Relaxed structures from a DFT study of the Si vacancy on Si-terminated C49 HfSi2(021)

They can include metastable forms and reference structures, such as a clean host or a free molecule. Learned potentials proposed many of the starting structures, and made any amorphous part.

A slab (Hf30Si59), relaxed in r2SCAN with the first 35 atoms held:
89
Lattice="9.1402 -8.1532 0 9.1402 8.1532 0 0 0 24" pbc="T T F"
Si 7.312 -5.188 6.5
Si 10.968 -5.188 6.5
Si 5.484 2.965 6.5
Si 9.14 2.965 6.5
Si 12.796 2.965 6.5
Si 1.828 -0.414 6.848
Si 5.484 -0.414 6.848
Si 9.14 -0.414 6.848
Si 12.796 -0.414 6.848
Si 16.452 -0.414 6.848
Hf 5.484 -3.113 7.535
Hf 9.14 -3.113 7.535
Hf 12.796 -3.113 7.535
Hf 7.312 5.04 7.535
Hf 10.968 5.04 7.535
Hf 9.14 -6.688 7.786
Hf 3.656 1.466 7.786
Hf 7.312 1.466 7.786
Hf 10.968 1.466 7.786
Hf 14.624 1.466 7.786
Si 3.656 -1.234 8.474
Si 7.312 -1.234 8.474
Si 10.968 -1.233 8.474
Si 14.624 -1.233 8.474
Si 9.14 6.92 8.474
Si 7.312 -4.613 8.822
Si 10.968 -4.613 8.822
Si 5.484 3.54 8.822
Si 9.14 3.54 8.822
Si 12.796 3.54 8.822
Si 1.828 1.339 9.758
Si 5.484 1.339 9.758
Si 9.14 1.339 9.758
Si 12.796 1.339 9.758
Si 16.452 1.339 9.758
Si 9.142 -2.052 10.13
Si 12.795 -2.052 10.13
Si 5.477 -2.038 10.123
Si 7.319 6.115 10.123
Si 10.968 6.113 10.135
Hf 9.142 -4.75 10.795
Hf 12.794 -4.75 10.795
Hf 5.476 -4.738 10.773
Hf 7.32 3.415 10.773
Hf 10.968 3.41 10.776
Hf 7.316 -0.151 11.096
Hf 10.968 -0.153 11.095
Hf 14.62 -0.151 11.096
Hf 3.633 -0.147 11.123
Hf 9.163 8.006 11.123
Si 10.968 -2.855 11.74
Si 3.652 -2.846 11.714
Si 7.311 -2.849 11.727
Si 14.625 -2.849 11.727
Si 9.144 5.308 11.713
Si 7.289 -6.192 12.098
Si 10.968 -6.239 12.12
Si 5.507 1.962 12.098
Si 9.145 1.956 12.112
Si 12.791 1.956 12.112
Si 5.495 -0.19 13.054
Si 9.147 -0.202 13.071
Si 12.79 -0.202 13.071
Si 16.441 -0.19 13.054
Si 1.828 -0.116 13.341
Si 5.489 -3.715 13.436
Si 7.308 4.439 13.436
Si 10.968 4.455 13.438
Si 9.137 -3.696 13.45
Si 12.799 -3.695 13.45
Hf 9.082 -6.373 14.061
Hf 7.314 1.721 14.099
Hf 10.968 1.724 14.103
Hf 14.623 1.722 14.099
Hf 3.714 1.78 14.061
Hf 3.721 -1.791 14.229
Hf 9.075 6.362 14.229
Hf 10.968 -1.773 14.309
Hf 7.296 -1.747 14.29
Hf 14.641 -1.747 14.29
Si 10.968 -4.439 14.949
Si 7.308 -4.366 14.959
Si 5.488 3.788 14.959
Si 9.156 3.78 14.961
Si 12.781 3.78 14.962
Si 5.418 0.011 15.376
Si 9.141 0 15.383
Si 12.795 0 15.383
Si 16.519 0.011 15.376

A slab (Hf30Si59), relaxed in r2SCAN with the first 35 atoms held:
89
Lattice="9.1402 -8.1532 0 9.1402 8.1532 0 0 0 24" pbc="T T F"
Si 7.312 -5.188 6.5
Si 10.968 -5.188 6.5
Si 5.484 2.965 6.5
Si 9.14 2.965 6.5
Si 12.796 2.965 6.5
Si 1.828 -0.414 6.848
Si 5.484 -0.414 6.848
Si 9.14 -0.414 6.848
Si 12.796 -0.414 6.848
Si 16.452 -0.414 6.848
Hf 5.484 -3.113 7.535
Hf 9.14 -3.113 7.535
Hf 12.796 -3.113 7.535
Hf 7.312 5.04 7.535
Hf 10.968 5.04 7.535
Hf 9.14 -6.688 7.786
Hf 3.656 1.466 7.786
Hf 7.312 1.466 7.786
Hf 10.968 1.466 7.786
Hf 14.624 1.466 7.786
Si 3.656 -1.234 8.474
Si 7.312 -1.234 8.474
Si 10.968 -1.233 8.474
Si 14.624 -1.233 8.474
Si 9.14 6.92 8.474
Si 7.312 -4.613 8.822
Si 10.968 -4.613 8.822
Si 5.484 3.54 8.822
Si 9.14 3.54 8.822
Si 12.796 3.54 8.822
Si 1.828 1.339 9.758
Si 5.484 1.339 9.758
Si 9.14 1.339 9.758
Si 12.796 1.339 9.758
Si 16.452 1.339 9.758
Si 5.476 -2.045 10.124
Si 9.125 -2.027 10.099
Si 12.796 -2.042 10.122
Si 7.323 6.118 10.113
Si 10.975 6.109 10.133
Hf 12.793 -4.767 10.757
Hf 5.484 -4.749 10.801
Hf 9.14 -4.732 10.778
Hf 7.313 3.412 10.77
Hf 10.974 3.411 10.8
Hf 14.599 -0.158 11.113
Hf 3.66 -0.145 11.106
Hf 7.311 -0.143 11.105
Hf 10.991 -0.145 11.1
Hf 9.139 8.001 11.111
Si 14.632 -2.858 11.721
Si 7.304 -2.84 11.734
Si 10.954 -2.841 11.712
Si 3.653 -2.851 11.761
Si 9.118 5.296 11.764
Si 7.321 -6.226 12.094
Si 10.956 -6.202 12.116
Si 9.146 1.934 12.085
Si 12.8 1.901 12.116
Si 5.493 1.968 12.142
Si 9.168 -0.236 13.043
Si 1.837 -0.201 13.083
Si 5.485 -0.189 13.087
Si 16.425 -0.242 13.057
Si 12.766 -3.65 13.166
Si 12.803 -0.141 13.31
Si 9.094 -3.669 13.395
Si 7.331 4.46 13.41
Si 5.486 -3.685 13.47
Si 10.978 4.471 13.469
Hf 9.103 -6.439 14.108
Hf 7.411 1.704 14.072
Hf 3.624 1.757 14.112
Hf 10.929 1.78 14.057
Hf 14.672 1.786 14.064
Hf 14.603 -1.855 14.248
Hf 10.954 -1.823 14.246
Hf 3.682 -1.742 14.321
Hf 7.321 -1.721 14.299
Hf 9.128 6.423 14.318
Si 9.122 3.786 14.948
Si 10.793 -4.501 14.975
Si 7.334 -4.361 14.966
Si 12.799 3.731 14.964
Si 1.835 0.022 15.39
Si 9.251 -0.011 15.363
Si 16.323 -0.04 15.373
Si 5.502 0.141 15.397
Si 12.937 -3.751 15.502

A slab (Hf30Si59), relaxed in r2SCAN with the first 35 atoms held:
89
Lattice="9.1402 -8.1532 0 9.1402 8.1532 0 0 0 24" pbc="T T F"
Si 7.312 -5.188 6.5
Si 10.968 -5.188 6.5
Si 5.484 2.965 6.5
Si 9.14 2.965 6.5
Si 12.796 2.965 6.5
Si 1.828 -0.414 6.848
Si 5.484 -0.414 6.848
Si 9.14 -0.414 6.848
Si 12.796 -0.414 6.848
Si 16.452 -0.414 6.848
Hf 5.484 -3.113 7.535
Hf 9.14 -3.113 7.535
Hf 12.796 -3.113 7.535
Hf 7.312 5.04 7.535
Hf 10.968 5.04 7.535
Hf 9.14 -6.688 7.786
Hf 3.656 1.466 7.786
Hf 7.312 1.466 7.786
Hf 10.968 1.466 7.786
Hf 14.624 1.466 7.786
Si 3.656 -1.234 8.474
Si 7.312 -1.234 8.474
Si 10.968 -1.233 8.474
Si 14.624 -1.233 8.474
Si 9.14 6.92 8.474
Si 7.312 -4.613 8.822
Si 10.968 -4.613 8.822
Si 5.484 3.54 8.822
Si 9.14 3.54 8.822
Si 12.796 3.54 8.822
Si 1.828 1.339 9.758
Si 5.484 1.339 9.758
Si 9.14 1.339 9.758
Si 12.796 1.339 9.758
Si 16.452 1.339 9.758
Si 9.137 -2.055 10.128
Si 12.8 -2.055 10.128
Si 5.484 -2.046 10.128
Si 7.312 6.107 10.128
Si 10.968 6.108 10.128
Hf 5.482 -4.735 10.789
Hf 9.141 -4.749 10.783
Hf 12.796 -4.749 10.783
Hf 7.314 3.418 10.789
Hf 10.968 3.418 10.785
Hf 7.316 -0.158 11.085
Hf 10.968 -0.168 11.1
Hf 14.62 -0.158 11.085
Hf 3.651 -0.146 11.098
Hf 9.145 8.007 11.098
Si 10.968 -2.873 11.737
Si 3.661 -2.843 11.743
Si 9.135 5.31 11.743
Si 7.342 -2.863 11.758
Si 14.594 -2.863 11.758
Si 7.291 -6.218 12.1
Si 10.968 -6.181 12.146
Si 5.505 1.936 12.1
Si 9.145 1.957 12.112
Si 12.792 1.958 12.111
Si 1.828 -0.189 13.086
Si 5.504 -0.232 13.057
Si 9.137 -0.207 13.06
Si 12.8 -0.206 13.061
Si 16.432 -0.232 13.057
Si 9.137 -3.7 13.43
Si 12.799 -3.701 13.43
Si 5.483 -3.712 13.474
Si 7.314 4.441 13.474
Si 10.968 4.458 13.456
Hf 9.058 -6.462 14.07
Hf 3.738 1.692 14.07
Hf 7.326 1.717 14.094
Hf 10.968 1.738 14.102
Hf 14.61 1.717 14.094
Hf 10.968 -1.74 14.227
Hf 7.322 -1.775 14.307
Hf 14.615 -1.776 14.307
Hf 3.643 -1.749 14.305
Hf 9.153 6.405 14.305
Si 7.34 -4.401 14.966
Si 5.457 3.752 14.966
Si 9.147 3.78 14.979
Si 12.79 3.779 14.979
Si 5.5 -0.014 15.372
Si 9.164 -0.01 15.38
Si 12.773 -0.01 15.381
Si 16.436 -0.014 15.372
Si 1.828 0.131 15.401

A slab (Hf30Si59), relaxed in r2SCAN with the first 35 atoms held:
89
Lattice="9.1402 -8.1532 0 9.1402 8.1532 0 0 0 24" pbc="T T F"
Si 7.312 -5.188 6.5
Si 10.968 -5.188 6.5
Si 5.484 2.965 6.5
Si 9.14 2.965 6.5
Si 12.796 2.965 6.5
Si 1.828 -0.414 6.848
Si 5.484 -0.414 6.848
Si 9.14 -0.414 6.848
Si 12.796 -0.414 6.848
Si 16.452 -0.414 6.848
Hf 5.484 -3.113 7.535
Hf 9.14 -3.113 7.535
Hf 12.796 -3.113 7.535
Hf 7.312 5.04 7.535
Hf 10.968 5.04 7.535
Hf 9.14 -6.688 7.786
Hf 3.656 1.466 7.786
Hf 7.312 1.466 7.786
Hf 10.968 1.466 7.786
Hf 14.624 1.466 7.786
Si 3.656 -1.234 8.474
Si 7.312 -1.234 8.474
Si 10.968 -1.233 8.474
Si 14.624 -1.233 8.474
Si 9.14 6.92 8.474
Si 7.312 -4.613 8.822
Si 10.968 -4.613 8.822
Si 5.484 3.54 8.822
Si 9.14 3.54 8.822
Si 12.796 3.54 8.822
Si 1.828 1.339 9.758
Si 5.484 1.339 9.758
Si 9.14 1.339 9.758
Si 12.796 1.339 9.758
Si 16.452 1.339 9.758
Si 5.47 -2.033 10.119
Si 9.12 -2.04 10.107
Si 12.795 -2.048 10.119
Si 7.336 6.121 10.11
Si 10.972 6.117 10.137
Hf 12.792 -4.77 10.772
Hf 5.479 -4.735 10.777
Hf 9.142 -4.743 10.8
Hf 7.322 3.412 10.769
Hf 10.972 3.416 10.781
Hf 10.97 -0.154 11.083
Hf 14.62 -0.159 11.09
Hf 3.635 -0.139 11.128
Hf 7.314 -0.141 11.1
Hf 9.159 8.004 11.134
Si 10.956 -2.851 11.735
Si 14.639 -2.857 11.743
Si 3.649 -2.841 11.732
Si 7.307 -2.84 11.733
Si 9.123 5.298 11.745
Si 7.289 -6.215 12.095
Si 10.954 -6.248 12.116
Si 9.163 1.941 12.103
Si 12.799 1.949 12.108
Si 5.517 1.977 12.131
Si 5.498 -0.184 13.068
Si 9.174 -0.233 13.058
Si 12.793 -0.219 13.074
Si 16.409 -0.226 13.059
Si 12.784 -3.659 13.193
Si 5.488 -3.707 13.445
Si 9.107 -3.659 13.418
Si 1.828 -0.113 13.364
Si 7.327 4.449 13.408
Si 10.978 4.465 13.458
Hf 3.668 1.791 14.045
Hf 9.062 -6.372 14.078
Hf 7.401 1.696 14.089
Hf 10.975 1.729 14.087
Hf 14.625 1.732 14.098
Hf 3.745 -1.767 14.242
Hf 9.072 6.363 14.235
Hf 11.003 -1.797 14.301
Hf 14.571 -1.786 14.307
Hf 7.296 -1.731 14.291
Si 10.863 -4.518 14.99
Si 7.321 -4.354 14.97
Si 9.125 3.774 14.955
Si 12.792 3.796 14.971
Si 9.18 -0.024 15.371
Si 12.799 0.048 15.389
Si 16.484 -0.014 15.377
Si 5.422 0.138 15.386
Si 13.089 -3.873 15.497

A slab (Hf30Si59), relaxed in r2SCAN with the first 35 atoms held:
89
Lattice="9.1402 -8.1532 0 9.1402 8.1532 0 0 0 24" pbc="T T F"
Si 7.312 -5.188 6.5
Si 10.968 -5.188 6.5
Si 5.484 2.965 6.5
Si 9.14 2.965 6.5
Si 12.796 2.965 6.5
Si 1.828 -0.414 6.848
Si 5.484 -0.414 6.848
Si 9.14 -0.414 6.848
Si 12.796 -0.414 6.848
Si 16.452 -0.414 6.848
Hf 5.484 -3.113 7.535
Hf 9.14 -3.113 7.535
Hf 12.796 -3.113 7.535
Hf 7.312 5.04 7.535
Hf 10.968 5.04 7.535
Hf 9.14 -6.688 7.786
Hf 3.656 1.466 7.786
Hf 7.312 1.466 7.786
Hf 10.968 1.466 7.786
Hf 14.624 1.466 7.786
Si 3.656 -1.234 8.474
Si 7.312 -1.234 8.474
Si 10.968 -1.233 8.474
Si 14.624 -1.233 8.474
Si 9.14 6.92 8.474
Si 7.312 -4.613 8.822
Si 10.968 -4.613 8.822
Si 5.484 3.54 8.822
Si 9.14 3.54 8.822
Si 12.796 3.54 8.822
Si 1.828 1.339 9.758
Si 5.484 1.339 9.758
Si 9.14 1.339 9.758
Si 12.796 1.339 9.758
Si 16.452 1.339 9.758
Si 12.793 -2.055 10.128
Si 5.484 -2.045 10.128
Si 9.14 -2.046 10.127
Si 7.315 6.098 10.128
Si 10.968 6.107 10.127
Hf 5.484 -4.735 10.785
Hf 9.138 -4.735 10.789
Hf 12.797 -4.749 10.783
Hf 7.311 3.404 10.783
Hf 10.97 3.418 10.789
Hf 10.972 -0.157 11.085
Hf 14.624 -0.167 11.1
Hf 3.661 -0.147 11.098
Hf 7.307 -0.147 11.098
Hf 9.136 7.996 11.085
Si 14.624 -2.872 11.737
Si 3.651 -2.843 11.742
Si 7.318 -2.843 11.742
Si 10.998 -2.863 11.758
Si 9.11 5.29 11.758
Si 7.308 -6.196 12.112
Si 10.947 -6.217 12.1
Si 9.161 1.936 12.1
Si 5.484 1.973 12.146
Si 12.801 1.957 12.112
Si 1.809 -0.232 13.057
Si 5.484 -0.188 13.086
Si 9.16 -0.232 13.057
Si 12.793 -0.207 13.061
Si 16.456 -0.207 13.06
Si 12.793 -3.7 13.43
Si 7.315 4.453 13.43
Si 5.484 -3.695 13.456
Si 9.139 -3.712 13.473
Si 10.97 4.441 13.473
Hf 9.126 -6.435 14.093
Hf 3.574 1.692 14.07
Hf 7.394 1.692 14.07
Hf 10.982 1.718 14.093
Hf 14.624 1.738 14.103
Hf 14.624 -1.741 14.228
Hf 10.977 -1.775 14.307
Hf 3.669 -1.749 14.305
Hf 7.299 -1.749 14.305
Hf 9.131 6.378 14.307
Si 7.306 -4.373 14.979
Si 10.995 -4.401 14.966
Si 9.113 3.752 14.966
Si 12.803 3.78 14.979
Si 1.812 -0.014 15.372
Si 9.156 -0.014 15.372
Si 12.819 -0.01 15.38
Si 16.43 -0.009 15.38
Si 5.484 0.13 15.401

A slab (Hf30Si59), relaxed in r2SCAN with the first 35 atoms held:
89
Lattice="9.1402 -8.1532 0 9.1402 8.1532 0 0 0 24" pbc="T T F"
Si 7.312 -5.188 6.5
Si 10.968 -5.188 6.5
Si 5.484 2.965 6.5
Si 9.14 2.965 6.5
Si 12.796 2.965 6.5
Si 1.828 -0.414 6.848
Si 5.484 -0.414 6.848
Si 9.14 -0.414 6.848
Si 12.796 -0.414 6.848
Si 16.452 -0.414 6.848
Hf 5.484 -3.113 7.535
Hf 9.14 -3.113 7.535
Hf 12.796 -3.113 7.535
Hf 7.312 5.04 7.535
Hf 10.968 5.04 7.535
Hf 9.14 -6.688 7.786
Hf 3.656 1.466 7.786
Hf 7.312 1.466 7.786
Hf 10.968 1.466 7.786
Hf 14.624 1.466 7.786
Si 3.656 -1.234 8.474
Si 7.312 -1.234 8.474
Si 10.968 -1.233 8.474
Si 14.624 -1.233 8.474
Si 9.14 6.92 8.474
Si 7.312 -4.613 8.822
Si 10.968 -4.613 8.822
Si 5.484 3.54 8.822
Si 9.14 3.54 8.822
Si 12.796 3.54 8.822
Si 1.828 1.339 9.758
Si 5.484 1.339 9.758
Si 9.14 1.339 9.758
Si 12.796 1.339 9.758
Si 16.452 1.339 9.758
Si 5.49 -2.045 10.123
Si 9.144 -2.042 10.111
Si 12.811 -2.035 10.12
Si 7.299 6.125 10.127
Si 10.944 6.131 10.104
Hf 5.48 -4.761 10.795
Hf 9.141 -4.75 10.801
Hf 12.803 -4.744 10.767
Hf 7.314 3.419 10.781
Hf 10.962 3.424 10.776
Hf 7.312 -0.152 11.078
Hf 10.961 -0.162 11.105
Hf 3.663 -0.139 11.089
Hf 14.64 -0.147 11.126
Hf 9.122 8.016 11.125
Si 10.98 -2.861 11.729
Si 14.601 -2.856 11.749
Si 3.645 -2.827 11.729
Si 9.119 5.319 11.724
Si 7.356 -2.857 11.776
Si 7.296 -6.263 12.111
Si 11.003 -6.195 12.117
Si 5.507 1.944 12.098
Si 9.132 1.938 12.102
Si 12.757 1.937 12.091
Si 1.859 -0.214 13.058
Si 5.507 -0.236 13.069
Si 9.109 -0.237 13.065
Si 12.785 -0.197 13.063
Si 5.462 -3.662 13.256
Si 9.208 -3.673 13.427
Si 12.799 -3.705 13.408
Si 16.43 -0.12 13.36
Si 10.91 4.498 13.373
Si 7.303 4.455 13.476
Hf 9.159 -6.442 14.007
Hf 3.736 1.695 14.076
Hf 7.323 1.728 14.085
Hf 10.923 1.719 14.113
Hf 14.546 1.824 14.079
Hf 14.554 -1.788 14.24
Hf 10.973 -1.718 14.222
Hf 9.217 6.384 14.24
Hf 3.677 -1.761 14.291
Hf 7.279 -1.813 14.325
Si 7.459 -4.588 14.921
Si 12.582 3.672 14.928
Si 5.454 3.775 14.966
Si 9.161 3.793 14.973
Si 9.128 -0.035 15.385
Si 12.848 0.016 15.387
Si 1.775 0.109 15.38
Si 5.5 0.064 15.381
Si 5.471 -3.616 15.698

A slab (Hf30Si59), relaxed in r2SCAN with the first 35 atoms held:
89
Lattice="9.1402 -8.1532 0 9.1402 8.1532 0 0 0 24" pbc="T T F"
Si 7.312 -5.188 6.5
Si 10.968 -5.188 6.5
Si 5.484 2.965 6.5
Si 9.14 2.965 6.5
Si 12.796 2.965 6.5
Si 1.828 -0.414 6.848
Si 5.484 -0.414 6.848
Si 9.14 -0.414 6.848
Si 12.796 -0.414 6.848
Si 16.452 -0.414 6.848
Hf 5.484 -3.113 7.535
Hf 9.14 -3.113 7.535
Hf 12.796 -3.113 7.535
Hf 7.312 5.04 7.535
Hf 10.968 5.04 7.535
Hf 9.14 -6.688 7.786
Hf 3.656 1.466 7.786
Hf 7.312 1.466 7.786
Hf 10.968 1.466 7.786
Hf 14.624 1.466 7.786
Si 3.656 -1.234 8.474
Si 7.312 -1.234 8.474
Si 10.968 -1.233 8.474
Si 14.624 -1.233 8.474
Si 9.14 6.92 8.474
Si 7.312 -4.613 8.822
Si 10.968 -4.613 8.822
Si 5.484 3.54 8.822
Si 9.14 3.54 8.822
Si 12.796 3.54 8.822
Si 1.828 1.339 9.758
Si 5.484 1.339 9.758
Si 9.14 1.339 9.758
Si 12.796 1.339 9.758
Si 16.452 1.339 9.758
Si 5.486 -2.05 10.122
Si 9.132 -2.053 10.123
Si 12.806 -2.037 10.121
Si 7.309 6.12 10.139
Si 10.959 6.123 10.117
Hf 9.137 -4.755 10.793
Hf 5.489 -4.744 10.799
Hf 12.803 -4.743 10.767
Hf 7.315 3.42 10.782
Hf 10.959 3.422 10.771
Hf 7.315 -0.152 11.079
Hf 10.957 -0.163 11.089
Hf 14.642 -0.15 11.127
Hf 3.663 -0.143 11.086
Hf 9.125 8.013 11.129
Si 10.965 -2.868 11.733
Si 14.6 -2.856 11.748
Si 3.665 -2.843 11.733
Si 9.126 5.318 11.733
Si 7.339 -2.863 11.771
Si 7.294 -6.272 12.106
Si 11.001 -6.177 12.122
Si 5.509 1.947 12.098
Si 9.14 1.96 12.108
Si 12.764 1.956 12.093
Si 5.509 -0.22 13.049
Si 12.765 -0.206 13.046
Si 1.858 -0.189 13.06
Si 9.129 -0.205 13.054
Si 5.455 -3.692 13.444
Si 9.145 -3.687 13.415
Si 12.787 -3.71 13.411
Si 16.43 -0.117 13.398
Si 10.965 4.46 13.424
Si 7.311 4.469 13.462
Hf 9.189 -6.392 14.05
Hf 3.744 1.696 14.075
Hf 7.323 1.733 14.094
Hf 10.953 1.742 14.104
Hf 14.485 1.783 14.099
Hf 14.535 -1.797 14.244
Hf 10.951 -1.738 14.22
Hf 7.319 -1.769 14.296
Hf 3.651 -1.736 14.287
Hf 9.235 6.396 14.251
Si 5.466 3.766 14.947
Si 7.315 -4.371 15.039
Si 9.133 3.801 14.961
Si 12.751 3.809 14.965
Si 5.508 -0.012 15.363
Si 9.153 -0.007 15.371
Si 12.794 -0.017 15.367
Si 1.814 0.127 15.38
Si 7.297 -6.501 15.934
